Relaxed point defects in HfO2 (P21/c)

Each is one defect in a periodic cell, named by the atoms that it adds and removes. Nearby atoms may have rearranged, and its site needn't be the most stable one. Unless it was free, the lattice is the bulk crystal's, which may come from another functional.

In in place of one Hf atom (Hf23InO48, charge -1), relaxed in r2SCAN:
72
Lattice="5.9795 -5.1809 -5.2321 5.9795 5.1809 -5.2321 3.3849 0 10.4436" pbc="T T T"
O 8.465 0.86 -7.034
Hf 10.207 -0.209 -6.771
Hf 7.31 -2.816 -6.311
Hf 7.297 2.384 -6.317
O 9.032 -1.714 -6.058
O 10.855 1.243 -5.342
O 6.186 3.898 -5.162
O 11.342 -1.257 -5.114
O 6.224 -1.244 -5.115
O 8.047 -3.398 -4.453
O 8.039 1.731 -4.427
Hf 9.746 -2.376 -4.161
Hf 9.776 2.806 -4.147
Hf 6.871 0.218 -3.711
Hf 11.981 0.217 -3.711
O 8.603 -0.846 -3.43
O 5.251 -3.827 -2.698
O 5.298 1.311 -2.747
O 10.411 1.339 -2.735
O 5.809 -1.336 -2.504
O 10.901 -1.326 -2.502
O 5.744 3.793 -2.485
O 2.507 0.862 -1.817
O 7.612 0.872 -1.813
O 12.718 0.862 -1.817
O 7.646 -4.297 -1.728
Hf 4.225 -0.227 -1.537
Hf 9.332 -0.213 -1.535
Hf 14.451 -0.209 -1.542
Hf 6.445 -2.821 -1.095
Hf 6.431 2.369 -1.092
O 3.048 -1.729 -0.815
O 8.161 -1.711 -0.808
O 8.159 3.447 -0.812
O 4.872 1.25 -0.129
O 9.98 1.259 -0.126
O 5.36 -1.255 0.108
O 10.473 -1.251 0.108
O 7.165 -3.431 0.832
O 7.178 1.723 0.809
O 12.288 1.731 0.798
Hf 8.901 -2.371 1.078
Hf 8.897 2.81 1.075
In 0.912 0.173 1.532
Hf 6.003 0.212 1.524
Hf 11.121 0.222 1.517
O 2.706 -0.889 1.83
O 7.735 -0.856 1.795
O 12.833 -0.862 1.776
O 7.727 4.32 1.79
O 9.562 -3.853 2.463
O 4.447 1.342 2.489
O 9.545 1.341 2.485
O 4.98 -1.337 2.737
O 10.034 -1.335 2.718
O 10.044 3.849 2.701
O 6.753 0.873 3.414
Hf 3.356 -0.221 3.7
Hf 8.467 -0.218 3.693
Hf 5.584 -2.805 4.134
Hf 5.572 2.376 4.127
O 7.292 -1.714 4.412
O 7.275 3.466 4.401
O 9.069 -3.881 5.033
O 4.015 1.262 5.105
O 9.115 1.252 5.094
O 4.491 -1.255 5.335
O 6.323 1.72 6.019
Hf 8.059 -2.395 6.304
Hf 8.035 2.814 6.297
Hf 5.151 0.214 6.738
O 6.869 -0.879 7.019

In in place of one Hf atom (Hf23InO48, charge +1), loosely relaxed in r2SCAN:
72
Lattice="5.9795 -5.1809 -5.2321 5.9795 5.1809 -5.2321 3.3849 0 10.4436" pbc="T T T"
O 8.444 0.812 -7.021
Hf 10.145 -0.259 -6.72
Hf 7.288 2.365 -6.337
O 8.947 -1.845 -5.895
O 10.83 1.256 -5.351
O 6.146 3.829 -5.199
O 6.271 -1.295 -5.126
O 11.316 -1.252 -5.101
O 8.017 1.75 -4.441
Hf 9.74 2.795 -4.165
Hf 9.837 -2.335 -4.045
Hf 6.875 0.221 -3.723
Hf 11.998 0.234 -3.739
O 7.971 -3.364 -3.463
O 8.646 -0.78 -3.447
O 5.292 -3.88 -2.664
O 5.282 1.304 -2.734
O 10.453 1.354 -2.75
O 5.777 -1.309 -2.53
O 10.91 -1.321 -2.5
O 5.718 3.79 -2.468
O 7.921 -3.935 -2.055
O 7.631 0.936 -1.855
O 12.8 0.941 -1.906
O 2.452 0.866 -1.756
Hf 14.448 -0.238 -1.57
Hf 4.183 -0.199 -1.536
Hf 9.324 -0.174 -1.543
Hf 6.36 -2.741 -1.124
Hf 6.427 2.365 -1.096
O 3.034 -1.74 -0.827
O 8.09 -1.612 -0.807
O 8.104 3.582 -0.808
O 4.845 1.264 -0.101
O 10.011 1.28 -0.149
O 5.352 -1.269 0.086
O 10.448 -1.26 0.089
O 7.255 -3.598 0.581
O 7.216 1.688 0.752
O 12.362 1.655 0.765
Hf 8.88 -2.379 0.993
Hf 8.902 2.814 1.054
In 0.798 0.024 1.474
Hf 6.036 0.209 1.498
Hf 11.129 0.214 1.493
O 7.685 -0.951 1.818
O 2.674 -0.859 1.82
O 7.692 4.258 1.827
O 12.784 -0.947 1.864
O 9.538 -3.847 2.413
O 4.527 1.336 2.49
O 9.557 1.327 2.454
O 4.974 -1.329 2.73
O 10.013 -1.332 2.663
O 10.031 3.845 2.683
O 6.798 0.895 3.382
Hf 3.46 -0.259 3.661
Hf 8.455 -0.217 3.682
Hf 10.597 -2.749 3.978
Hf 5.618 -2.814 4.128
Hf 5.59 2.37 4.129
O 7.227 3.522 4.449
O 7.315 -1.709 4.453
O 9.237 -3.9 5.055
O 4.024 1.24 5.065
O 9.106 1.215 5.093
O 4.508 -1.271 5.318
O 6.316 1.684 6.013
Hf 8.069 -2.388 6.317
Hf 8.002 2.771 6.304
Hf 5.134 0.19 6.732
O 6.844 -0.898 7.034

In in place of one Hf atom (Hf23InO48, charge +3), loosely relaxed in r2SCAN:
72
Lattice="5.9795 -5.1809 -5.2321 5.9795 5.1809 -5.2321 3.3849 0 10.4436" pbc="T T T"
O 8.506 0.907 -7.032
Hf 10.189 -0.25 -6.777
Hf 7.279 -2.781 -6.342
Hf 7.311 2.404 -6.311
O 9.009 -1.718 -6.047
O 10.838 1.248 -5.34
O 6.157 3.878 -5.224
O 11.336 -1.279 -5.146
O 6.199 -1.242 -5.13
O 7.974 -3.374 -4.42
O 8.036 1.827 -4.335
Hf 9.749 -2.409 -4.15
Hf 9.875 2.626 -4.219
In 6.518 -4.933 -3.938
Hf 12.003 0.138 -3.743
Hf 6.871 0.218 -3.709
O 8.608 -0.848 -3.461
O 5.296 -3.778 -2.66
O 5.316 1.319 -2.724
O 10.446 1.256 -2.747
O 10.914 -1.361 -2.533
O 5.816 -1.284 -2.523
O 5.744 3.812 -2.511
O 12.769 0.878 -1.912
O 2.526 0.908 -1.798
O 7.641 0.862 -1.796
O 7.839 -4.376 -1.705
Hf 9.361 -0.227 -1.554
Hf 14.455 -0.234 -1.616
Hf 4.238 -0.188 -1.514
Hf 6.394 -2.722 -1.121
Hf 6.456 2.392 -1.106
O 8.182 -1.791 -0.886
O 8.222 3.467 -0.807
O 3.002 -1.596 -0.634
O 4.883 1.246 -0.101
O 10.013 1.24 -0.139
O 5.415 -1.304 0.062
O 10.458 -1.275 0.096
O 7.224 -3.554 0.677
O 12.336 1.666 0.747
O 7.218 1.687 0.781
Hf 8.918 -2.406 1.067
Hf 8.955 2.746 1.074
Hf 6.019 0.225 1.502
Hf 11.122 0.196 1.51
O 7.687 -0.939 1.785
O 12.834 -0.889 1.785
O 7.734 4.246 1.764
O 2.171 -0.107 2.44
O 9.572 -3.864 2.454
O 4.459 1.302 2.52
O 9.558 1.307 2.483
O 4.774 -1.39 2.618
O 10.028 -1.333 2.698
O 10.063 3.826 2.685
O 6.757 0.862 3.387
Hf 8.487 -0.207 3.682
Hf 3.621 -0.248 3.89
Hf 5.615 -2.876 4.118
Hf 5.594 2.397 4.123
O 7.236 -1.668 4.411
O 7.255 3.489 4.395
O 8.986 -3.838 4.953
O 9.158 1.258 5.09
O 4.085 1.25 5.17
O 4.602 -1.306 5.363
O 6.377 1.675 6.008
Hf 8.024 -2.338 6.284
Hf 8.048 2.767 6.295
Hf 5.181 0.213 6.791
O 6.845 -0.924 7.1

In in place of one Hf atom (Hf23InO48, charge +2, atomic moments summing to 0.9 μB), loosely relaxed in r2SCAN:
72
Lattice="5.9795 -5.1809 -5.2321 5.9795 5.1809 -5.2321 3.3849 0 10.4436" pbc="T T T"
O 8.449 0.822 -7.025
Hf 10.143 -0.258 -6.728
Hf 7.28 2.362 -6.338
O 8.952 -1.835 -5.885
O 10.806 1.262 -5.334
O 6.143 3.818 -5.2
O 6.268 -1.297 -5.126
O 11.333 -1.242 -5.114
O 8.022 1.721 -4.42
Hf 9.9 -2.348 -4.073
Hf 9.727 2.799 -4.149
Hf 6.84 0.211 -3.721
Hf 12.01 0.238 -3.737
O 7.981 -3.317 -3.429
O 8.614 -0.848 -3.423
O 5.309 -3.886 -2.653
O 5.284 1.301 -2.732
O 10.439 1.338 -2.744
O 5.764 -1.312 -2.528
O 10.917 -1.32 -2.513
O 5.716 3.786 -2.473
O 7.955 -3.835 -2.06
O 12.804 0.942 -1.911
O 2.455 0.876 -1.755
O 7.639 0.911 -1.848
Hf 14.451 -0.241 -1.573
Hf 4.169 -0.196 -1.535
Hf 9.351 -0.167 -1.537
Hf 6.303 -2.733 -1.099
Hf 6.438 2.366 -1.106
O 3.018 -1.73 -0.801
O 8.072 -1.62 -0.82
O 8.112 3.585 -0.831
O 4.848 1.269 -0.104
O 10.014 1.28 -0.143
O 5.34 -1.265 0.089
O 10.436 -1.265 0.078
O 7.254 -3.598 0.569
O 7.215 1.696 0.746
O 12.368 1.648 0.76
Hf 8.89 -2.4 1.003
Hf 8.907 2.81 1.055
In 0.776 0.02 1.465
Hf 6.044 0.211 1.494
Hf 11.127 0.212 1.493
O 7.688 -0.956 1.793
O 2.659 -0.814 1.82
O 7.7 4.26 1.818
O 12.777 -0.953 1.866
O 9.539 -3.85 2.417
O 4.53 1.332 2.487
O 9.554 1.325 2.455
O 4.966 -1.34 2.721
O 10.011 -1.332 2.659
O 10.034 3.842 2.683
O 6.797 0.889 3.374
Hf 3.488 -0.255 3.67
Hf 8.458 -0.211 3.678
Hf 10.6 -2.741 3.978
Hf 5.625 -2.819 4.129
Hf 5.599 2.371 4.129
O 7.318 -1.709 4.446
O 7.225 3.523 4.446
O 9.256 -3.904 5.065
O 4.019 1.241 5.064
O 9.106 1.211 5.095
O 4.512 -1.27 5.312
O 6.313 1.678 6.008
Hf 8.065 -2.391 6.315
Hf 7.995 2.769 6.303
Hf 5.136 0.186 6.734
O 6.838 -0.907 7.041

P in place of one O atom (Hf24O47P, charge -1), loosely relaxed in r2SCAN:
72
Lattice="5.9795 -5.1809 -5.2321 5.9795 5.1809 -5.2321 3.3849 0 10.4436" pbc="T T T"
O 8.501 0.862 -7.037
Hf 10.288 -0.188 -6.776
Hf 7.297 -2.781 -6.309
Hf 7.337 2.376 -6.331
O 9.013 -1.706 -6.052
O 10.707 1.343 -5.328
O 11.275 -1.282 -5.123
O 6.222 -1.247 -5.125
O 6.233 3.929 -5.143
O 8.017 -3.445 -4.387
O 7.997 1.778 -4.38
Hf 9.757 -2.363 -4.157
Hf 9.755 2.8 -4.117
Hf 12.064 0.246 -3.832
Hf 6.865 0.213 -3.709
O 8.585 -0.856 -3.441
O 5.246 -3.794 -2.791
O 5.289 1.3 -2.757
O 10.399 1.297 -2.734
O 5.723 3.719 -2.605
O 10.903 -1.354 -2.532
O 5.757 -1.294 -2.528
O 7.559 0.779 -1.78
O 12.72 0.776 -1.827
O 2.477 0.887 -1.806
Hf 9.353 -0.225 -1.553
Hf 14.47 -0.223 -1.569
Hf 4.192 -0.157 -1.543
P 7.261 -4.771 -1.18
Hf 6.505 2.397 -1.121
Hf 6.307 -2.611 -1.025
O 8.43 3.131 -0.948
O 3.051 -1.711 -0.822
O 8.149 -1.747 -0.831
O 10.04 1.191 -0.111
O 4.886 1.298 -0.142
O 10.477 -1.28 0.087
O 5.296 -1.159 0.119
O 12.301 1.726 0.77
O 7.16 1.809 0.823
Hf 8.95 2.772 1.039
O 6.998 -3.141 1.075
Hf 8.859 -2.366 1.078
Hf 0.893 0.177 1.526
Hf 11.148 0.197 1.513
Hf 6.032 0.259 1.505
O 7.813 -0.717 1.727
O 7.796 4.335 1.719
O 12.858 -0.855 1.759
O 2.67 -0.793 1.785
O 9.535 -3.842 2.466
O 4.444 1.312 2.496
O 9.577 1.343 2.483
O 5.021 -1.396 2.673
O 10.038 -1.341 2.706
O 10.073 3.845 2.699
O 6.732 0.846 3.429
Hf 3.537 -0.283 3.718
Hf 8.473 -0.2 3.667
Hf 5.612 -2.878 4.082
Hf 5.574 2.396 4.128
O 7.328 -1.76 4.333
O 7.32 3.429 4.363
O 9.109 -3.925 5.066
O 4.048 1.251 5.112
O 9.125 1.252 5.075
O 4.573 -1.264 5.326
O 6.316 1.737 6.029
Hf 8.022 -2.365 6.27
Hf 8.04 2.785 6.271
Hf 5.136 0.229 6.734
O 6.854 -0.847 6.997

P in place of one O atom (Hf24O47P, charge +1), loosely relaxed in r2SCAN:
72
Lattice="5.9795 -5.1809 -5.2321 5.9795 5.1809 -5.2321 3.3849 0 10.4436" pbc="T T T"
O 8.513 0.909 -7.045
Hf 10.225 -0.202 -6.718
Hf 7.278 -2.772 -6.328
Hf 7.314 2.391 -6.34
O 8.983 -1.707 -6.048
O 10.718 1.344 -5.314
O 11.218 -1.347 -5.114
O 6.215 -1.239 -5.14
O 6.225 3.945 -5.141
O 7.98 -3.445 -4.377
O 7.982 1.808 -4.385
Hf 9.713 -2.4 -4.144
Hf 9.716 2.82 -4.113
Hf 11.936 0.113 -3.757
Hf 6.861 0.237 -3.728
O 8.588 -0.829 -3.473
O 5.393 -3.785 -2.753
O 10.381 1.304 -2.739
O 5.293 1.39 -2.738
O 5.731 -1.244 -2.556
O 10.888 -1.353 -2.526
O 5.858 3.906 -2.482
O 12.758 0.887 -1.933
O 7.55 0.785 -1.801
O 2.468 0.904 -1.816
Hf 9.315 -0.207 -1.564
Hf 14.452 -0.212 -1.602
Hf 4.166 -0.147 -1.54
Hf 6.265 -2.601 -1.124
Hf 6.47 2.365 -1.112
O 8.323 3.238 -0.952
O 8.157 -1.778 -0.904
O 3.019 -1.658 -0.771
P 7.388 -4.727 -0.608
O 10.029 1.219 -0.127
O 4.857 1.25 -0.121
O 10.489 -1.255 0.084
O 5.33 -1.224 0.098
O 7.252 -3.477 0.665
O 12.344 1.692 0.749
O 7.191 1.723 0.775
Hf 8.981 -2.325 1.035
Hf 8.927 2.772 1.036
Hf 0.835 0.179 1.441
Hf 6.03 0.235 1.484
Hf 11.161 0.223 1.513
O 7.744 -0.882 1.738
O 12.89 -0.848 1.822
O 7.699 4.214 1.812
O 2.602 -0.739 1.897
O 9.537 -3.822 2.432
O 4.447 1.302 2.495
O 9.577 1.333 2.461
O 5.015 -1.408 2.662
O 10.057 -1.317 2.691
O 10.051 3.862 2.691
O 6.764 0.871 3.377
Hf 3.602 -0.269 3.724
Hf 8.477 -0.207 3.661
Hf 5.607 -2.871 4.095
Hf 5.625 2.397 4.111
O 7.303 -1.718 4.374
O 7.298 3.503 4.423
O 9.1 -3.925 5.054
O 4.11 1.272 5.087
O 9.12 1.27 5.064
O 4.558 -1.267 5.322
O 6.354 1.737 6.018
Hf 8.026 -2.343 6.257
Hf 8.037 2.822 6.297
Hf 5.152 0.235 6.732
O 6.835 -0.866 7.017

P in place of one O atom (Hf24O47P, charge +3), loosely relaxed in r2SCAN:
72
Lattice="5.9795 -5.1809 -5.2321 5.9795 5.1809 -5.2321 3.3849 0 10.4436" pbc="T T T"
O 8.465 0.807 -7.041
Hf 10.171 -0.247 -6.766
Hf 7.308 2.358 -6.38
O 9.042 -1.74 -6.046
O 10.854 1.2 -5.331
O 6.258 3.95 -5.152
O 6.269 -1.296 -5.114
O 11.371 -1.272 -5.127
O 8.204 -3.642 -4.581
O 8.064 1.755 -4.441
Hf 9.859 -2.33 -4.122
Hf 9.845 2.656 -4.124
Hf 7.005 0.233 -3.835
Hf 6.804 -4.968 -3.653
Hf 12.038 0.152 -3.696
O 8.572 -0.946 -3.423
O 5.296 1.275 -2.854
O 5.378 -3.649 -2.715
O 10.432 1.259 -2.729
O 10.913 -1.342 -2.512
P 4.755 -0.287 -2.471
O 5.806 3.827 -2.532
O 7.585 0.831 -1.88
O 7.628 -4.333 -1.844
O 2.372 0.836 -1.84
O 12.754 0.839 -1.823
Hf 14.478 -0.231 -1.583
Hf 9.328 -0.227 -1.523
Hf 6.509 2.364 -1.081
Hf 6.453 -2.844 -0.982
O 3.063 -1.86 -0.856
O 8.205 3.44 -0.895
O 8.104 -1.708 -0.819
Hf 3.41 0.027 -0.364
O 9.997 1.241 -0.153
O 4.928 1.326 -0.035
O 10.462 -1.272 0.075
O 5.335 -1.292 0.2
O 7.201 -3.5 0.779
O 7.247 1.7 0.761
O 12.273 1.763 0.792
Hf 8.956 2.789 1.041
Hf 8.918 -2.369 1.06
Hf 6.087 0.2 1.534
Hf 11.126 0.2 1.485
O 2.715 -0.783 1.578
O 12.905 -0.811 1.741
O 7.767 -0.871 1.779
O 7.768 4.282 1.775
O 9.567 1.326 2.444
O 9.524 -3.832 2.455
O 4.459 1.324 2.495
O 4.9 -1.383 2.728
O 10.07 -1.326 2.681
O 10.088 3.847 2.668
O 6.764 0.843 3.42
Hf 3.401 -0.203 3.672
Hf 8.488 -0.205 3.663
Hf 5.575 -2.829 4.093
Hf 10.659 -2.749 4.071
Hf 5.588 2.367 4.121
O 7.337 -1.777 4.311
O 7.319 3.441 4.37
O 9.151 1.248 5.046
O 9.15 -3.926 5.107
O 4 1.245 5.088
O 4.535 -1.246 5.311
O 6.297 1.76 6.032
Hf 8.028 -2.468 6.135
Hf 8.028 2.831 6.216
Hf 5.088 0.243 6.692
O 7.033 -0.732 6.844

P in place of one O atom (Hf24O47P, charge +2, atomic moments summing to 0.6 μB), loosely relaxed in r2SCAN:
72
Lattice="5.9795 -5.1809 -5.2321 5.9795 5.1809 -5.2321 3.3849 0 10.4436" pbc="T T T"
O 8.503 0.89 -7.047
Hf 10.188 -0.219 -6.743
Hf 7.277 -2.785 -6.33
Hf 7.312 2.376 -6.332
O 8.982 -1.723 -6.05
O 10.76 1.299 -5.337
O 6.242 3.934 -5.152
O 6.219 -1.252 -5.119
O 11.221 -1.337 -5.12
O 8.001 -3.464 -4.369
O 7.998 1.786 -4.394
Hf 9.703 -2.36 -4.142
Hf 9.736 2.8 -4.136
Hf 11.956 0.185 -3.752
Hf 6.855 0.23 -3.722
O 8.578 -0.821 -3.454
O 5.497 -3.832 -2.692
O 5.263 1.346 -2.744
O 10.381 1.331 -2.733
O 5.748 -1.285 -2.517
O 10.888 -1.32 -2.524
O 5.82 3.848 -2.512
O 12.736 0.846 -1.875
O 2.459 0.879 -1.821
O 7.584 0.875 -1.802
Hf 4.153 -0.198 -1.555
Hf 9.324 -0.196 -1.558
Hf 14.465 -0.198 -1.595
Hf 6.323 2.303 -1.122
Hf 6.318 -2.64 -1.042
O 8.179 -1.823 -0.931
O 8.047 3.602 -0.884
O 3.026 -1.696 -0.782
P 7.451 -5.173 -0.666
O 4.843 1.228 -0.131
O 9.976 1.291 -0.14
O 5.353 -1.235 0.074
O 10.472 -1.221 0.076
O 7.211 1.757 0.735
O 7.138 -3.332 0.819
O 12.329 1.7 0.769
Hf 8.926 -2.362 1.042
Hf 8.959 2.776 1.097
Hf 0.874 0.149 1.429
Hf 6.093 0.248 1.458
Hf 11.142 0.213 1.508
O 7.794 -0.807 1.721
O 12.876 -0.844 1.796
O 7.722 4.264 1.781
O 2.658 -0.767 1.873
O 9.535 -3.841 2.433
O 4.483 1.348 2.461
O 9.568 1.342 2.476
O 5.051 -1.39 2.646
O 10.049 -1.331 2.704
O 10.052 3.846 2.68
O 6.742 0.865 3.383
Hf 3.727 -0.166 3.619
Hf 8.474 -0.212 3.676
Hf 5.625 -2.861 4.106
Hf 5.632 2.446 4.114
O 7.317 -1.73 4.389
O 7.33 3.483 4.402
O 9.103 -3.932 5.075
O 4.107 1.296 5.071
O 9.121 1.261 5.077
O 4.496 -1.257 5.28
O 6.343 1.75 6.017
Hf 8.051 -2.368 6.283
Hf 8.035 2.813 6.285
Hf 5.159 0.24 6.721
O 6.839 -0.879 7.001

P in place of one O atom (Hf24O47P, atomic moments summing to 0.7 μB), loosely relaxed in r2SCAN:
72
Lattice="5.9795 -5.1809 -5.2321 5.9795 5.1809 -5.2321 3.3849 0 10.4436" pbc="T T T"
O 8.483 0.868 -7.036
Hf 10.222 -0.197 -6.75
Hf 7.281 -2.777 -6.314
Hf 7.317 2.378 -6.33
O 9.001 -1.714 -6.045
O 10.696 1.332 -5.335
O 11.27 -1.288 -5.129
O 6.217 -1.249 -5.122
O 6.233 3.936 -5.128
O 8.011 -3.44 -4.37
O 7.985 1.783 -4.376
Hf 9.755 -2.372 -4.149
Hf 9.735 2.795 -4.114
Hf 12.041 0.219 -3.813
Hf 6.861 0.213 -3.711
O 8.589 -0.847 -3.456
O 5.308 -3.794 -2.76
O 5.293 1.348 -2.739
O 10.394 1.29 -2.734
O 10.905 -1.361 -2.534
O 5.737 -1.276 -2.528
O 5.8 3.822 -2.529
O 7.554 0.759 -1.775
O 12.729 0.79 -1.844
O 2.463 0.889 -1.803
Hf 9.342 -0.237 -1.559
Hf 14.466 -0.225 -1.576
Hf 4.171 -0.157 -1.538
Hf 6.483 2.356 -1.113
P 7.328 -4.806 -1.028
Hf 6.262 -2.612 -1.046
O 8.375 3.177 -0.957
O 8.15 -1.809 -0.881
O 3.036 -1.704 -0.808
O 10.026 1.198 -0.119
O 4.869 1.279 -0.129
O 10.466 -1.28 0.084
O 5.297 -1.18 0.106
O 12.313 1.703 0.773
O 7.164 1.784 0.81
O 7.02 -3.188 0.991
Hf 8.94 2.77 1.039
Hf 8.868 -2.369 1.065
Hf 0.885 0.191 1.489
Hf 6.036 0.247 1.499
Hf 11.132 0.196 1.511
O 7.802 -0.747 1.723
O 7.772 4.299 1.746
O 12.867 -0.856 1.788
O 2.655 -0.786 1.817
O 9.527 -3.84 2.46
O 4.443 1.303 2.499
O 9.568 1.339 2.477
O 5.035 -1.418 2.661
O 10.039 -1.338 2.706
O 10.065 3.847 2.7
O 6.729 0.842 3.422
Hf 3.609 -0.296 3.71
Hf 8.469 -0.204 3.67
Hf 5.616 -2.894 4.09
Hf 5.589 2.398 4.129
O 7.324 -1.761 4.348
O 7.321 3.44 4.388
O 9.114 -3.931 5.074
O 4.057 1.243 5.105
O 9.116 1.256 5.08
O 4.573 -1.279 5.324
O 6.326 1.742 6.035
Hf 8.018 -2.362 6.274
Hf 8.04 2.804 6.291
Hf 5.139 0.232 6.737
O 6.847 -0.85 7.003

Lu in place of one Hf atom (Hf23LuO48, charge +3), loosely relaxed in r2SCAN:
72
Lattice="5.9795 -5.1809 -5.2321 5.9795 5.1809 -5.2321 3.3849 0 10.4436" pbc="T T T"
O 8.494 0.915 -7.022
Hf 10.187 -0.223 -6.762
Hf 7.269 -2.76 -6.328
Hf 7.294 2.412 -6.303
O 9.006 -1.688 -6.037
O 10.801 1.283 -5.298
O 6.125 3.861 -5.229
O 11.344 -1.255 -5.142
O 6.201 -1.238 -5.116
O 8.02 -3.379 -4.443
O 8.024 1.827 -4.327
Hf 9.765 -2.392 -4.151
Hf 9.841 2.664 -4.17
Lu 6.582 -4.928 -3.868
Hf 6.856 0.225 -3.702
Hf 11.998 0.159 -3.734
O 8.594 -0.847 -3.459
O 5.303 1.332 -2.72
O 10.427 1.265 -2.726
O 5.276 -3.735 -2.612
O 5.797 -1.256 -2.51
O 10.903 -1.348 -2.525
O 5.727 3.816 -2.494
O 12.778 0.907 -1.92
O 2.517 0.933 -1.799
O 7.628 0.867 -1.79
Hf 14.453 -0.22 -1.592
Hf 4.218 -0.165 -1.508
Hf 9.346 -0.226 -1.543
Hf 6.353 -2.676 -1.078
Hf 6.452 2.402 -1.107
O 8.173 -1.817 -0.915
O 8.239 3.453 -0.815
O 2.992 -1.589 -0.628
O 10.014 1.235 -0.123
O 4.889 1.263 -0.101
O 5.398 -1.288 0.08
O 10.435 -1.281 0.103
O 7.236 -3.601 0.61
O 7.219 1.701 0.784
O 12.34 1.664 0.769
Hf 8.899 -2.415 1.053
Hf 8.947 2.76 1.084
Hf 6.039 0.238 1.51
Hf 11.105 0.197 1.521
O 7.694 -0.939 1.781
O 12.827 -0.877 1.8
O 7.721 4.242 1.785
O 2.447 -0.424 2.166
O 9.559 -3.853 2.454
O 4.478 1.307 2.516
O 9.552 1.322 2.493
O 4.885 -1.406 2.658
O 10.027 -1.321 2.706
O 10.057 3.846 2.7
O 1.887 0.515 3.184
O 6.772 0.883 3.391
Hf 8.487 -0.208 3.689
Hf 3.654 -0.274 3.857
Hf 5.619 -2.875 4.136
Hf 5.58 2.402 4.124
O 7.238 -1.656 4.436
O 7.221 3.52 4.416
O 8.998 -3.828 4.979
O 4.061 1.241 5.144
O 9.147 1.253 5.099
O 4.597 -1.308 5.38
O 6.357 1.682 6.009
Hf 8.015 -2.328 6.301
Hf 8.034 2.778 6.301
Hf 5.16 0.22 6.789
O 6.825 -0.912 7.114

Lu in place of one Hf atom (Hf23LuO48, charge +2, atomic moments summing to 0.9 μB), loosely relaxed in r2SCAN:
72
Lattice="5.9795 -5.1809 -5.2321 5.9795 5.1809 -5.2321 3.3849 0 10.4436" pbc="T T T"
O 8.437 0.812 -7.017
Hf 10.14 -0.251 -6.724
Hf 7.278 2.361 -6.341
O 8.947 -1.836 -5.884
O 10.821 1.253 -5.331
O 6.135 3.804 -5.212
O 6.269 -1.293 -5.127
O 11.333 -1.247 -5.111
O 8.03 1.72 -4.425
Hf 9.754 2.78 -4.152
Hf 9.891 -2.346 -4.069
Hf 6.841 0.213 -3.721
Hf 12.014 0.234 -3.737
O 7.999 -3.311 -3.453
O 8.622 -0.823 -3.434
O 5.282 1.306 -2.727
O 10.446 1.335 -2.74
O 5.254 -3.848 -2.633
O 5.772 -1.302 -2.528
O 10.914 -1.322 -2.512
O 5.705 3.79 -2.466
O 7.92 -3.896 -2.098
O 7.639 0.922 -1.85
O 12.806 0.94 -1.908
O 2.449 0.872 -1.741
Hf 14.453 -0.24 -1.57
Hf 4.172 -0.196 -1.532
Hf 9.347 -0.167 -1.533
Hf 6.318 -2.73 -1.103
Hf 6.43 2.366 -1.102
O 3.023 -1.735 -0.805
O 8.082 -1.623 -0.828
O 8.109 3.588 -0.832
O 4.848 1.267 -0.101
O 10.013 1.28 -0.142
O 5.348 -1.268 0.086
O 10.439 -1.263 0.08
O 7.256 -3.598 0.57
O 7.219 1.693 0.742
O 12.363 1.654 0.766
Hf 8.888 -2.397 0.996
Hf 8.909 2.809 1.053
Lu 0.772 0.039 1.493
Hf 6.047 0.209 1.493
Hf 11.122 0.211 1.493
O 7.692 -0.952 1.794
O 2.698 -0.858 1.825
O 7.701 4.255 1.82
O 12.78 -0.945 1.862
O 9.54 -3.848 2.414
O 4.528 1.326 2.486
O 9.551 1.33 2.456
O 4.995 -1.34 2.727
O 10.01 -1.329 2.657
O 10.038 3.844 2.681
O 6.8 0.898 3.372
Hf 3.499 -0.26 3.666
Hf 8.458 -0.212 3.677
Hf 10.592 -2.737 3.976
Hf 5.629 -2.821 4.131
Hf 5.592 2.372 4.128
O 7.313 -1.701 4.449
O 7.215 3.528 4.448
O 9.236 -3.892 5.055
O 4.019 1.241 5.061
O 9.104 1.21 5.098
O 4.511 -1.272 5.313
O 6.309 1.678 6.011
Hf 8.062 -2.386 6.318
Hf 7.991 2.763 6.3
Hf 5.129 0.186 6.734
O 6.837 -0.899 7.044
